Relaxed point defects in SnO (Pmn21)

Each is one defect in a periodic cell, named by the atoms that it adds and removes. Nearby atoms may have rearranged, and its site needn't be the most stable one. Unless it was free, the lattice is the bulk crystal's, which may come from another functional.

One O vacancy (O23Sn24, charge +2), loosely relaxed in r2SCAN+rVV10:
47
Lattice="0 5.7569 -8.0022 0 5.7569 8.0022 9.9098 0 0" pbc="T T T"
Sn 1.658 4.431 -6.139
Sn 8.259 4.44 -6.131
O 1.633 6.326 -5.21
O 4.95 6.282 -5.158
O 8.263 6.34 -5.205
Sn 6.602 7.047 -4.068
Sn -0.001 7.058 -4.081
Sn 3.294 7.06 -4.091
O 6.627 5.246 -3.003
O 9.9 5.239 -3.039
O 3.263 5.278 -2.993
Sn 4.94 4.458 -1.953
Sn 8.269 4.447 -1.926
Sn 1.626 4.452 -1.932
O 1.53 6.222 -0.758
O 4.944 6.218 -0.815
O 8.327 6.242 -0.79
Sn 9.886 7.492 -0.257
Sn 3.378 1.312 -0.166
Sn 6.551 1.317 -0.167
Sn 0.009 1.387 -0.073
Sn 3.264 6.943 0.271
Sn 6.612 6.954 0.27
O 0.004 10.911 0.69
O 3.323 10.889 0.711
O 6.598 10.894 0.713
O 3.279 5.025 1.181
O 6.629 5.034 1.181
Sn 4.962 10.154 1.869
Sn 4.956 4.337 2.194
Sn 1.747 4.476 2.52
Sn 8.16 4.484 2.52
O 1.562 6.53 2.819
O 8.362 6.535 2.815
O 4.956 6.363 2.978
Sn 3.282 7.173 4.006
Sn 6.632 7.174 4.005
Sn 0.005 7.214 4.09
O 6.836 5.045 4.541
O 3.089 5.044 4.551
O 0.009 5.14 4.831
Sn 4.959 4.352 5.653
Sn 1.635 4.453 6.033
Sn 8.285 4.455 6.029
O 4.966 6.287 6.516
O 1.673 6.429 6.735
O 8.253 6.43 6.733

One O vacancy (O23Sn24, charge +1, atomic moments summing to 0.5 μB), relaxed in r2SCAN+rVV10:
47
Lattice="0 5.7569 -8.0022 0 5.7569 8.0022 9.9098 0 0" pbc="T T T"
O 3.319 5.153 -7.152
Sn 1.67 4.443 -6.002
Sn 4.967 4.437 -6.001
Sn 8.257 4.432 -6.004
O 1.652 6.383 -5.151
O 4.96 6.364 -5.107
O 8.254 6.369 -5.143
Sn 3.305 7.125 -4.011
Sn 6.613 7.101 -3.988
Sn 9.908 7.085 -4.044
O 9.907 5.205 -3.091
O 3.269 5.244 -3.034
O 6.628 5.215 -3.029
Sn 1.631 4.487 -1.934
Sn 4.944 4.484 -1.931
Sn 8.278 4.477 -1.932
O 1.561 6.384 -0.959
O 4.952 6.385 -1.007
O 8.323 6.371 -0.95
Sn 9.892 7.599 -0.324
Sn 0.008 1.309 -0.022
Sn 3.314 1.323 -0.04
Sn 6.614 1.32 -0.037
Sn 3.284 7.059 0.137
Sn 6.608 7.049 0.156
O 0.007 10.881 0.838
O 6.613 10.903 0.842
O 3.302 5.084 0.895
O 6.592 5.07 0.908
Sn 1.614 4.411 1.988
Sn 8.294 4.408 1.98
Sn 4.94 4.367 2.055
O 8.288 6.346 2.803
O 1.632 6.352 2.809
O 4.96 6.341 2.859
Sn 0.005 7.083 3.97
Sn 3.304 7.07 3.984
Sn 6.622 7.06 3.986
O 0.006 5.108 4.81
O 3.298 5.115 4.835
O 6.633 5.1 4.83
Sn 1.657 4.43 5.971
Sn 4.962 4.405 5.999
Sn 8.271 4.423 5.976
O 1.653 6.357 6.821
O 4.964 6.367 6.808
O 8.273 6.352 6.817

One O vacancy (O47Sn48), relaxed in r2SCAN+rVV10:
95
Lattice="-13.2131 0 0 -6.6065 11.5138 0 -6.6065 0 -12.0033" pbc="T T T"
Sn -19.82 1.327 -11.963
Sn -16.511 1.324 -11.973
Sn -13.214 1.321 -11.972
Sn -9.915 1.324 -11.974
Sn -13.215 7.092 -11.994
Sn -19.819 6.928 -11.869
O -16.505 5.178 -11.173
O -9.923 5.178 -11.175
O -13.216 5.156 -11.143
O -23.125 10.898 -11.118
O -19.821 10.896 -11.113
O -16.514 10.899 -11.118
O -13.213 10.897 -11.119
Sn -18.244 4.49 -10.14
Sn -8.183 4.49 -10.144
Sn -14.883 4.436 -10.012
Sn -11.545 4.436 -10.014
Sn -21.474 10.179 -9.976
Sn -18.166 10.178 -9.979
Sn -14.864 10.183 -9.975
Sn -11.563 10.184 -9.974
O -18.172 0.611 -9.12
O -14.865 0.611 -9.124
O -11.562 0.609 -9.124
O -8.252 0.609 -9.12
O -21.458 6.363 -9.139
O -18.185 6.363 -9.139
O -14.872 6.37 -9.14
O -11.557 6.37 -9.141
Sn -16.518 1.337 -7.994
Sn -13.213 1.329 -7.983
Sn -9.908 1.336 -7.997
Sn -6.606 1.324 -7.97
Sn -19.822 7.084 -7.982
Sn -16.521 7.066 -7.99
Sn -13.214 7.075 -7.998
Sn -9.908 7.068 -7.992
O -19.821 5.14 -7.134
O -16.514 5.131 -7.137
O -13.214 5.134 -7.144
O -9.916 5.132 -7.136
O -23.122 10.915 -7.121
O -19.819 10.907 -7.117
O -16.515 10.916 -7.121
O -13.211 10.896 -7.118
Sn -18.17 4.42 -5.998
Sn -14.862 4.427 -5.991
Sn -11.567 4.426 -5.991
Sn -8.259 4.417 -5.998
Sn -21.473 10.194 -5.979
Sn -18.165 10.195 -5.98
Sn -14.867 10.186 -5.981
Sn -11.557 10.186 -5.979
O -14.864 0.614 -5.108
O -11.561 0.616 -5.109
O -8.256 0.605 -5.11
O -4.956 0.605 -5.108
O -18.169 6.366 -5.145
O -14.865 6.371 -5.137
O -11.566 6.37 -5.139
O -8.26 6.365 -5.147
Sn -13.212 1.329 -3.967
Sn -9.904 1.32 -3.965
Sn -6.606 1.31 -3.956
Sn -3.307 1.319 -3.963
Sn -16.521 7.088 -4.005
Sn -13.214 7.089 -3.988
Sn -9.91 7.085 -4.008
Sn -6.609 7.076 -3.998
O -16.516 5.148 -3.135
O -13.218 5.135 -3.143
O -9.915 5.146 -3.138
O -6.607 5.134 -3.14
O -19.819 10.905 -3.114
O -16.515 10.894 -3.108
O -13.213 10.878 -3.108
O -9.91 10.894 -3.107
Sn -14.869 4.441 -1.99
Sn -11.564 4.442 -1.993
Sn -8.26 4.439 -1.988
Sn -4.956 4.438 -1.983
Sn -18.17 10.19 -1.968
Sn -14.864 10.17 -1.962
Sn -11.562 10.17 -1.961
Sn -8.255 10.189 -1.967
O -8.248 6.393 -1.162
O -4.966 6.394 -1.161
O -11.564 0.619 -1.111
O -8.257 0.602 -1.112
O -4.957 0.602 -1.111
O -1.649 0.619 -1.111
O -14.854 6.391 -1.147
O -11.573 6.391 -1.148
Sn -16.528 7.124 -0.036
Sn -9.899 7.122 -0.039

One interstitial H atom (HO24Sn24, charge +1), loosely relaxed in r2SCAN+rVV10:
49
Lattice="0 5.7569 -8.0022 0 5.7569 8.0022 9.9098 0 0" pbc="T T T"
O 9.908 5.174 -7.178
Sn 4.953 4.434 -6.039
Sn 1.653 4.453 -6.029
Sn 8.253 4.453 -6.029
O 1.656 6.409 -5.203
O 4.952 6.386 -5.191
O 8.247 6.409 -5.203
Sn 9.907 7.109 -4.062
Sn 3.309 7.102 -4.044
Sn 6.596 7.099 -4.042
O 3.304 5.163 -3.179
O 6.602 5.161 -3.177
O 9.907 5.165 -3.225
Sn 1.65 4.42 -2.104
Sn 8.257 4.417 -2.101
Sn 4.952 4.404 -2.047
O 1.624 6.291 -1.094
O 8.278 6.291 -1.094
O 4.952 6.265 -1.049
Sn 9.906 7.14 -0.068
Sn 3.316 1.35 -0.015
Sn 0 1.362 -0.004
Sn 6.591 1.351 -0.014
Sn 3.293 7.008 0.055
Sn 6.611 7.008 0.056
H 0.014 4.322 0.292
O 3.304 10.907 0.813
O 6.602 10.907 0.813
O 0.002 5.04 0.958
O 3.281 5.106 1.009
O 6.623 5.105 1.007
Sn 4.952 4.422 2.112
Sn 1.751 4.428 2.305
Sn 8.156 4.423 2.296
O 1.615 6.424 2.905
O 4.953 6.393 2.925
O 8.293 6.418 2.899
Sn 3.3 7.127 4.046
Sn 6.607 7.123 4.044
Sn 9.906 7.135 4.089
O 3.265 5.143 4.837
O 6.647 5.139 4.837
O 0 5.152 4.88
Sn 4.954 4.432 5.98
Sn 1.647 4.454 6.055
Sn 8.264 4.453 6.056
O 1.642 6.42 6.847
O 4.955 6.391 6.803
O 8.265 6.421 6.848

One interstitial H atom (HO24Sn24, charge -1), loosely relaxed in r2SCAN+rVV10:
49
Lattice="0 5.7569 -8.0022 0 5.7569 8.0022 9.9098 0 0" pbc="T T T"
Sn 8.256 4.461 -5.937
O 4.814 6.279 -5.459
O 1.741 6.296 -5.394
O 8.269 6.483 -5.312
Sn 3.32 7.09 -4.218
Sn 0.005 7.233 -4.113
Sn 6.621 7.261 -4.131
O 3.305 5.227 -3.161
O 6.618 5.325 -3.204
O 9.899 5.307 -3.19
H 8.192 7.845 -3.159
Sn 1.633 4.497 -2.074
Sn 4.987 4.505 -2.086
Sn 8.255 4.535 -2.086
Sn 1.664 10.095 -1.896
Sn 4.98 10.09 -1.908
Sn 8.285 10.101 -1.824
O 1.628 6.348 -1.062
O 4.978 6.35 -1.059
O 8.26 6.329 -0.99
Sn 3.301 7.047 0.049
Sn 3.309 1.197 0.079
Sn 0.009 1.284 0.062
Sn 6.603 1.276 0.069
Sn 0 7.045 0.119
Sn 6.606 7.037 0.121
O 3.28 10.654 0.643
O 6.631 10.792 0.82
O 9.887 10.8 0.822
O 3.304 5.132 0.919
O 0.002 5.108 0.977
O 6.606 5.102 0.981
Sn 1.651 10.087 1.945
Sn 4.932 10.075 1.918
Sn 1.673 4.369 2.061
Sn 4.934 4.37 2.063
Sn 8.262 4.394 2.103
O 1.666 6.284 2.985
O 4.965 6.282 2.994
O 8.268 6.319 2.972
Sn 0.015 6.987 4.137
Sn 3.314 7 4.124
Sn 6.621 6.983 4.146
O 6.65 5.017 4.948
O 9.904 5.029 4.947
O 3.32 5.046 4.962
O 1.629 6.32 6.886
O 4.984 6.306 6.892
O 8.261 6.377 6.898

One interstitial H atom (HO48Sn48, atomic moments summing to 0.7 μB), relaxed in r2SCAN+rVV10:
97
Lattice="-13.2131 0 0 -6.6065 11.5138 0 -6.6065 0 -12.0033" pbc="T T T"
Sn -19.82 1.329 -11.982
Sn -16.521 1.321 -11.99
Sn -13.212 1.32 -11.989
Sn -9.915 1.327 -11.982
Sn -23.12 7.091 -11.951
Sn -19.825 7.091 -11.951
Sn -16.526 7.087 -11.912
Sn -13.206 7.089 -11.915
O -19.822 5.138 -11.118
O -16.526 5.126 -11.104
O -13.207 5.128 -11.105
O -9.909 5.138 -11.118
O -23.126 10.904 -11.116
O -19.82 10.903 -11.115
O -16.52 10.909 -11.107
O -13.213 10.91 -11.107
Sn -18.175 4.415 -9.969
Sn -14.866 4.417 -9.967
Sn -11.557 4.417 -9.971
Sn -8.259 4.423 -9.972
Sn -21.473 10.188 -9.973
Sn -18.17 10.191 -9.966
Sn -14.865 10.194 -9.967
Sn -11.563 10.192 -9.966
O -18.166 0.617 -9.106
O -14.866 0.609 -9.107
O -11.568 0.616 -9.105
O -8.26 0.623 -9.114
O -21.473 6.368 -9.122
O -18.17 6.361 -9.118
O -14.867 6.368 -9.13
O -11.564 6.363 -9.119
Sn -16.516 1.319 -7.958
Sn -13.218 1.32 -7.958
Sn -9.912 1.332 -7.968
Sn -6.608 1.332 -7.968
Sn -19.822 7.078 -7.978
Sn -16.517 7.073 -7.973
Sn -13.217 7.072 -7.974
Sn -9.912 7.079 -7.98
O -19.825 5.131 -7.128
O -16.508 5.116 -7.144
O -13.226 5.115 -7.147
O -9.907 5.131 -7.129
O -23.122 10.885 -7.109
O -19.824 10.886 -7.108
O -16.517 10.903 -7.116
O -13.215 10.903 -7.115
Sn -18.165 4.422 -5.989
Sn -14.866 4.422 -5.973
Sn -11.568 4.419 -5.995
Sn -8.26 4.453 -5.962
Sn -21.474 10.17 -5.968
Sn -18.164 10.174 -5.973
Sn -14.866 10.184 -5.972
Sn -11.567 10.172 -5.974
O -18.144 6.37 -5.175
O -11.592 6.368 -5.181
O -8.261 6.437 -5.192
O -14.867 0.589 -5.103
O -11.571 0.59 -5.097
O -8.26 0.607 -5.106
O -4.949 0.587 -5.095
O -14.866 6.376 -5.141
Sn -9.907 7.158 -4.062
Sn -6.614 7.163 -4.052
Sn -9.915 1.313 -3.963
Sn -6.605 1.312 -3.962
Sn -16.523 7.102 -4.011
Sn -13.21 7.104 -4.012
Sn -13.221 1.293 -3.947
Sn -3.3 1.291 -3.944
O -16.521 5.181 -3.114
O -13.21 5.184 -3.114
O -9.893 5.28 -3.121
O -6.627 5.274 -3.12
H -8.312 8.137 -3.138
O -9.898 10.847 -3.104
O -19.834 10.85 -3.105
O -16.521 10.88 -3.115
O -13.212 10.878 -3.114
Sn -14.865 4.459 -1.976
Sn -11.542 4.49 -1.993
Sn -8.259 4.511 -1.992
Sn -4.976 4.488 -1.993
Sn -18.167 10.162 -1.966
Sn -14.867 10.168 -1.971
Sn -11.566 10.159 -1.966
Sn -8.257 10.153 -1.938
O -11.569 0.596 -1.125
O -8.26 0.602 -1.124
O -4.953 0.593 -1.126
O -1.655 0.622 -1.117
O -14.866 6.387 -1.102
O -11.561 6.398 -1.085
O -4.958 6.397 -1.086
O -8.26 6.394 -1.038

One interstitial Al atom (AlO24Sn24, charge +3), loosely relaxed in r2SCAN+rVV10:
49
Lattice="0 5.7569 -8.0022 0 5.7569 8.0022 9.9098 0 0" pbc="T T T"
O 9.876 5.025 -6.788
O 3.297 5.077 -6.81
O 6.634 5.065 -6.778
Sn 8.248 4.311 -5.696
Sn 1.666 4.404 -5.623
Sn 4.938 4.423 -5.619
O 4.956 6.4 -4.858
O 1.62 6.372 -4.835
Sn 0.127 7.791 -4.817
Sn 6.459 7.808 -4.801
O 8.252 6.375 -4.536
Sn 3.288 7.04 -3.652
O 3.312 5.038 -3.027
Al 8.256 5.79 -2.847
O 9.588 4.638 -2.729
O 6.907 4.653 -2.735
Sn 8.239 3.076 -2.09
Sn 1.604 4.42 -1.789
Sn 4.994 4.433 -1.776
O 8.264 6.826 -1.441
O 1.636 6.503 -1.34
O 4.992 6.513 -1.326
Sn 0.042 7.337 -0.203
Sn 3.312 7.302 -0.203
Sn 6.589 7.345 -0.194
Sn 6.609 1.107 0.197
Sn 9.903 1.076 0.21
Sn 3.304 1.204 0.221
O 0.034 5.367 0.653
O 3.316 5.375 0.707
O 6.604 5.377 0.656
Sn 8.271 4.624 1.662
Sn 1.681 4.64 1.803
Sn 4.96 4.641 1.79
O 8.271 6.428 2.751
O 1.669 6.482 2.825
O 4.957 6.48 2.823
Sn 0.005 7.073 3.923
Sn 6.625 7.057 3.915
Sn 3.317 7.176 4.052
O 0.015 5.199 4.828
O 6.611 5.193 4.832
O 3.31 5.243 4.919
Sn 8.27 4.375 5.888
Sn 1.662 4.43 5.964
Sn 4.957 4.428 5.968
O 8.257 6.133 7.102
O 1.605 6.239 7.086
O 4.99 6.236 7.088

One interstitial Al atom (AlO24Sn24, charge +1), loosely relaxed in r2SCAN+rVV10:
49
Lattice="0 5.7569 -8.0022 0 5.7569 8.0022 9.9098 0 0" pbc="T T T"
O 6.633 5.135 -6.765
O 9.871 5.156 -6.754
O 3.274 5.168 -6.736
Sn 8.252 4.382 -5.689
Sn 1.627 4.535 -5.554
Sn 4.94 4.535 -5.564
O 4.979 6.543 -4.894
O 1.587 6.521 -4.813
Sn 0.023 7.905 -4.676
Sn 6.546 7.907 -4.678
O 8.241 6.352 -4.477
Sn 3.294 7.149 -3.649
O 3.328 5.119 -3.112
Al 8.254 5.779 -2.8
O 9.597 4.646 -2.719
O 6.881 4.679 -2.725
Sn 8.22 2.978 -2.222
Sn 1.609 4.445 -1.831
Sn 4.976 4.464 -1.819
O 1.684 6.552 -1.395
O 4.951 6.568 -1.376
O 8.279 6.811 -1.39
Sn 3.314 7.246 -0.152
Sn 0.081 7.296 -0.179
Sn 6.565 7.331 -0.191
Sn 6.608 1.212 0.244
Sn 9.894 1.239 0.244
Sn 3.292 1.269 0.265
O 3.308 5.222 0.548
O 0.176 5.259 0.466
O 6.501 5.322 0.502
Sn 8.277 4.318 1.139
Sn 4.952 4.457 1.643
Sn 1.701 4.47 1.699
O 8.318 6.004 2.586
O 1.741 6.269 2.735
O 4.863 6.205 2.751
Sn 6.67 6.93 3.592
Sn 9.887 6.905 3.7
Sn 3.323 7.056 3.943
O 0.029 5.213 4.931
O 6.623 5.301 4.915
O 3.302 5.239 5.015
Sn 4.995 4.499 6.036
Sn 8.252 4.45 5.992
Sn 1.655 4.481 6.091
O 8.264 6.231 7.153
O 1.616 6.308 7.153
O 4.955 6.289 7.167

One interstitial Al atom (AlO24Sn24, charge +2, atomic moments summing to 0.6 μB), loosely relaxed in r2SCAN+rVV10:
49
Lattice="0 5.7569 -8.0022 0 5.7569 8.0022 9.9098 0 0" pbc="T T T"
O 3.29 5.095 -6.808
O 6.627 5.088 -6.768
O 9.87 5.146 -6.787
Sn 8.268 4.351 -5.71
Sn 1.636 4.45 -5.64
Sn 4.93 4.434 -5.616
O 1.642 6.386 -4.804
O 4.958 6.407 -4.85
Sn 0.108 7.787 -4.799
Sn 6.488 7.794 -4.795
O 8.248 6.332 -4.502
Sn 3.299 7.049 -3.63
O 3.334 5.04 -3.014
Al 8.263 5.774 -2.81
O 9.602 4.634 -2.691
O 6.905 4.656 -2.699
Sn 8.265 3.013 -2.125
Sn 1.62 4.415 -1.777
Sn 5.008 4.432 -1.759
O 8.273 6.826 -1.418
O 1.644 6.508 -1.33
O 4.995 6.521 -1.31
Sn 0.052 7.334 -0.186
Sn 3.313 7.282 -0.175
Sn 6.593 7.356 -0.18
Sn 9.889 1.211 0.149
Sn 6.612 1.128 0.191
Sn 3.296 1.214 0.222
O 0.043 5.349 0.636
O 6.606 5.38 0.646
O 3.305 5.32 0.661
Sn 8.273 4.615 1.647
Sn 4.959 4.585 1.743
Sn 1.677 4.597 1.79
O 8.281 6.42 2.747
O 1.679 6.437 2.795
O 4.903 6.398 2.769
Sn 0.021 7.056 3.921
Sn 6.583 7.083 3.854
Sn 3.316 7.141 4.016
O 0.013 5.193 4.85
O 6.602 5.227 4.822
O 3.302 5.225 4.926
Sn 8.248 4.382 5.889
Sn 1.654 4.425 5.995
Sn 4.969 4.444 5.965
O 8.238 6.124 7.105
O 1.621 6.242 7.096
O 4.978 6.246 7.097

One interstitial Ag atom (AgO24Sn24, charge +1), loosely relaxed in r2SCAN+rVV10:
49
Lattice="0 5.7569 -8.0022 0 5.7569 8.0022 9.9098 0 0" pbc="T T T"
O 8.244 6.242 -5.221
O 1.634 6.274 -5.163
O 4.938 6.276 -5.16
Sn 6.589 6.904 -4.069
Sn 9.895 6.923 -4.065
Sn 3.283 7.003 -3.98
O 6.594 5.039 -3.12
O 3.284 5.084 -3.096
O 9.882 5.054 -3.115
Ag 8.206 8.068 -2.187
Sn 1.635 4.348 -1.957
Sn 4.928 4.343 -1.957
Sn 8.241 4.281 -1.998
O 8.252 0.864 -1.054
O 1.626 6.258 -1.051
O 8.236 6.168 -0.965
O 4.938 6.252 -1.049
Sn 0.037 1.422 0.128
Sn 3.296 1.408 0.085
Sn 6.559 1.421 0.127
Sn 0.02 6.933 0.148
Sn 6.544 6.932 0.149
Sn 3.283 6.981 0.066
O 3.292 10.904 0.798
O 6.587 10.894 0.756
O 9.907 10.893 0.753
O 0.003 5.017 0.996
O 6.567 5.017 0.996
O 3.284 5.055 0.969
Sn 8.248 10.102 1.827
Sn 1.643 10.121 1.879
Sn 4.938 10.118 1.879
Sn 1.656 4.4 2.17
Sn 4.915 4.396 2.17
Sn 8.241 4.399 2.158
O 1.651 6.434 2.821
O 4.933 6.433 2.816
O 8.243 6.431 2.816
Sn 0.001 7.262 3.869
Sn 6.58 7.259 3.876
Sn 3.293 7.19 3.956
O 3.3 5.295 4.889
O 0.006 5.404 4.888
O 6.582 5.401 4.892
Sn 1.645 4.585 6.023
Sn 4.95 4.585 6.034
Sn 8.252 4.848 5.971
O 1.652 6.508 6.918
O 4.941 6.512 6.921

One interstitial Zn atom (O24Sn24Zn, charge +2), loosely relaxed in r2SCAN+rVV10:
49
Lattice="0 5.7569 -8.0022 0 5.7569 8.0022 9.9098 0 0" pbc="T T T"
O 3.289 5.184 -7.152
Sn 1.642 4.385 -6.089
Sn 4.934 4.391 -6.086
O 8.242 6.259 -5.212
O 1.603 6.322 -5.124
O 4.973 6.332 -5.119
Sn 6.611 6.897 -4.044
Sn 9.877 6.905 -4.048
Sn 3.284 7.046 -3.961
O 3.286 5.143 -3.063
O 6.61 5.064 -3.071
O 9.869 5.072 -3.07
Zn 8.233 7.998 -2.262
Sn 1.643 4.397 -1.917
Sn 4.924 4.394 -1.914
Sn 8.241 4.381 -1.89
O 8.241 6.456 -1.05
O 1.613 6.327 -1.028
O 4.954 6.326 -1.03
Sn 3.288 1.4 0.02
Sn 0.025 1.372 0.073
Sn 6.555 1.371 0.073
Sn 3.284 7.029 0.076
Sn 0.054 7.01 0.233
Sn 6.512 7.014 0.229
O 6.588 10.872 0.765
O 9.898 10.87 0.763
O 6.615 5.049 0.928
O 9.874 5.046 0.935
O 3.289 5.078 0.943
Sn 8.243 10.096 1.859
Sn 1.643 4.388 2.103
Sn 4.937 4.391 2.1
Sn 8.243 4.397 2.131
O 1.621 6.404 2.811
O 4.966 6.408 2.805
O 8.245 6.411 2.837
Sn 3.293 7.147 3.942
Sn 0 7.21 3.931
Sn 6.584 7.212 3.931
O 3.298 5.225 4.848
O 6.588 5.286 4.867
O 9.904 5.282 4.863
Sn 8.247 4.734 5.928
Sn 1.657 4.522 6.005
Sn 4.931 4.525 6.016
O 1.645 6.451 6.873
O 4.934 6.457 6.873
O 8.245 6.496 6.898

One interstitial Zn atom (O24Sn24Zn), loosely relaxed in r2SCAN+rVV10:
49
Lattice="0 5.7569 -8.0022 0 5.7569 8.0022 9.9098 0 0" pbc="T T T"
O 3.299 5.097 -7.045
Sn 1.656 4.413 -5.87
Sn 4.949 4.421 -5.873
Sn 8.257 4.43 -5.815
O 4.957 6.436 -5.171
O 1.638 6.421 -5.145
O 8.259 6.448 -5.142
Sn 3.298 7.119 -4.002
Sn 0.002 7.159 -3.973
Sn 6.59 7.163 -3.99
O 3.307 5.149 -3.198
O 0.053 5.184 -3.186
O 6.544 5.198 -3.208
Sn 8.247 4.375 -2.184
Sn 1.668 4.485 -1.98
Sn 4.942 4.48 -1.992
Sn 8.252 10.218 -1.564
O 8.255 6.323 -1.211
O 4.913 6.448 -1.196
O 1.705 6.463 -1.211
O 8.262 0.688 -0.918
Sn 6.619 7.084 -0.05
Sn 9.904 7.09 -0.067
Sn 3.312 1.246 0.016
Sn 3.309 7.142 0.009
Sn 0.092 1.271 0.17
Sn 6.515 1.275 0.152
O 0.123 5.178 0.746
O 6.512 5.175 0.775
O 3.304 5.228 0.928
Sn 8.276 3.894 0.964
O 6.631 10.826 0.954
O 9.89 10.816 0.95
Sn 1.627 4.499 2.037
Sn 4.984 4.492 2.035
O 1.609 6.384 2.995
O 4.998 6.371 2.995
O 8.277 6.503 3.115
Zn 8.343 4.512 3.458
Sn 3.308 7.065 4.095
Sn 6.602 7.134 4.178
Sn 0.021 7.165 4.185
O 3.3 5.095 4.893
O 6.761 5.093 4.972
O 9.762 5.098 4.972
Sn 4.975 4.339 5.974
Sn 1.633 4.35 5.994
O 4.967 6.234 6.899
O 1.641 6.256 6.903

One interstitial Zn atom (O24Sn24Zn, charge +1, atomic moments summing to 0.7 μB), loosely relaxed in r2SCAN+rVV10:
49
Lattice="0 5.7569 -8.0022 0 5.7569 8.0022 9.9098 0 0" pbc="T T T"
O 3.307 5.111 -7.088
O 6.64 5.103 -7.087
O 9.887 5.104 -7.093
Sn 1.657 4.411 -5.929
Sn 4.956 4.41 -5.926
Sn 8.264 4.454 -5.843
O 1.632 6.398 -5.15
O 4.977 6.405 -5.163
O 8.26 6.464 -5.163
Sn 0.011 7.143 -3.987
Sn 3.304 7.105 -4.017
Sn 6.595 7.142 -3.988
O 0.003 5.182 -3.165
O 3.308 5.153 -3.183
O 6.602 5.181 -3.175
Sn 8.256 4.479 -2.066
Sn 1.663 4.472 -1.992
Sn 4.948 4.468 -1.992
Sn 8.262 10.217 -1.494
O 1.677 6.434 -1.184
O 4.936 6.428 -1.178
O 8.256 6.412 -1.182
O 8.261 0.715 -0.951
Sn 3.312 1.265 -0.016
Sn 0.006 7.087 -0.003
Sn 3.306 7.13 -0.005
Sn 6.604 7.091 0.003
Sn 0.084 1.302 0.119
Sn 6.528 1.301 0.119
O 0.063 5.117 0.736
O 6.558 5.128 0.758
O 3.306 5.214 0.932
Sn 8.264 3.88 1.098
Sn 1.63 4.466 2.019
Sn 4.983 4.47 2.022
O 1.588 6.346 2.978
O 5.02 6.349 2.981
O 8.264 6.479 3.082
Zn 8.279 4.543 3.579
Sn 3.304 7.053 4.054
Sn 0.016 7.148 4.163
Sn 6.601 7.139 4.168
O 3.305 5.099 4.898
O 6.786 5.077 4.971
O 9.743 5.081 4.978
Sn 4.979 4.349 5.985
Sn 1.635 4.354 5.994
O 1.627 6.283 6.878
O 4.989 6.275 6.872

One interstitial Cl atom (ClO24Sn24, charge -1), loosely relaxed in r2SCAN+rVV10:
49
Lattice="0 5.7569 -8.0022 0 5.7569 8.0022 9.9098 0 0" pbc="T T T"
O 6.604 5.075 -7.051
O 0.008 5.068 -7.032
Sn 8.253 4.317 -5.956
Sn 1.651 4.322 -5.915
Sn 4.947 4.328 -5.94
O 4.958 6.242 -5.07
O 1.652 6.241 -5.047
O 8.243 6.157 -4.919
Sn 3.307 6.954 -3.868
Sn 6.554 6.843 -3.772
Sn 0.025 6.894 -3.831
O 6.555 4.819 -3.069
O 0.049 4.893 -3.074
O 3.315 4.946 -3.131
Sn 8.272 4.143 -2.021
Sn 1.695 4.353 -1.856
Sn 4.907 4.305 -1.846
O 1.771 6.433 -1.378
O 4.866 6.381 -1.317
O 8.262 6.187 -1.129
O 1.662 0.675 -0.927
O 4.926 0.667 -0.893
O 8.273 0.695 -0.892
Sn 0.064 7.242 -0.317
Sn 6.559 7.171 -0.255
Sn 3.312 7.093 -0.071
Sn 6.601 1.321 0.242
Sn 0.014 1.318 0.258
Sn 3.291 1.318 0.272
O 6.338 5.337 0.737
O 0.361 5.446 0.703
O 3.317 5.181 0.824
O 3.287 10.82 0.956
Sn 8.318 4.563 1.153
Sn 1.686 4.538 2.011
Sn 4.947 4.49 2.016
O 8.295 6.295 2.571
O 1.734 6.438 2.938
O 4.907 6.405 2.914
Cl 8.072 3.417 3.405
Sn 6.695 7.104 3.796
Sn 9.848 7.107 3.828
Sn 3.334 7.17 4.105
O 3.314 5.274 5.012
O 0.015 5.362 5.003
O 6.587 5.428 5.06
Sn 1.64 4.566 6.093
Sn 4.978 4.569 6.111
Sn 8.256 4.577 6.059

One interstitial Cl atom (ClO24Sn24, charge +1), loosely relaxed in r2SCAN+rVV10:
49
Lattice="0 5.7569 -8.0022 0 5.7569 8.0022 9.9098 0 0" pbc="T T T"
O 3.316 5.09 -7.041
Sn 1.655 4.347 -5.949
Sn 4.975 4.35 -5.94
O 1.608 6.241 -5.009
O 5.009 6.246 -4.996
O 8.265 6.165 -4.986
Sn 3.307 6.941 -3.872
Sn 9.906 6.908 -3.859
Sn 6.631 6.892 -3.842
O 3.309 4.953 -3.12
O 6.64 4.969 -2.952
O 9.886 4.995 -2.938
Sn 8.266 4.154 -1.928
Sn 1.696 4.326 -1.864
Sn 4.918 4.315 -1.868
O 4.823 6.355 -1.25
O 1.785 6.367 -1.249
O 8.253 6.114 -0.686
Sn 0.178 7.326 -0.315
Sn 6.418 7.328 -0.311
Sn 0.023 1.247 0.013
Sn 6.596 1.252 0.009
Sn 3.317 1.261 0.067
Sn 3.304 7.051 0.068
O 0.285 5.463 0.906
O 6.321 5.482 0.92
O 0.02 10.824 0.879
O 6.604 10.836 0.888
O 3.3 5.195 1.026
Sn 8.259 5.306 1.331
Sn 8.268 10.084 1.981
Sn 1.665 4.543 2.216
Sn 4.937 4.54 2.211
Cl 8.251 3.279 2.406
O 8.26 6.591 2.858
O 1.68 6.503 3.051
O 4.922 6.501 3.056
Sn 0.01 7.153 4.141
Sn 6.594 7.135 4.153
Sn 3.303 7.156 4.244
O 6.61 5.134 4.846
O 3.303 5.111 4.857
O 0 5.159 4.853
Sn 8.262 4.4 5.935
Sn 1.652 4.399 5.976
Sn 4.955 4.394 5.974
O 1.692 6.302 6.873
O 4.934 6.297 6.864
O 8.262 6.294 6.873
